Relaxed structures: bilayer CuTeBr

The layers stand free in vacuum.

One layer alone (4 Br, 4 Cu and 4 Te atoms), relaxed in r2SCAN+rVV10:
12
Lattice="5.0604 -0.0196 0 -2.5743 11.2721 0 0 0 25.92" pbc="T T F"
Br -0.022 4.153 14.241
Br 2.508 7.099 14.241
Te 2.993 1.271 14.601
Te -0.507 9.981 14.601
Cu 1.268 2.7 15.769
Cu -1.287 5.636 15.763
Cu 1.243 5.626 15.803
Cu 1.218 8.553 15.769
Te 4.598 1.261 16.942
Te -2.112 9.991 16.942
Br 2.528 4.143 17.322
Br -0.042 7.11 17.322
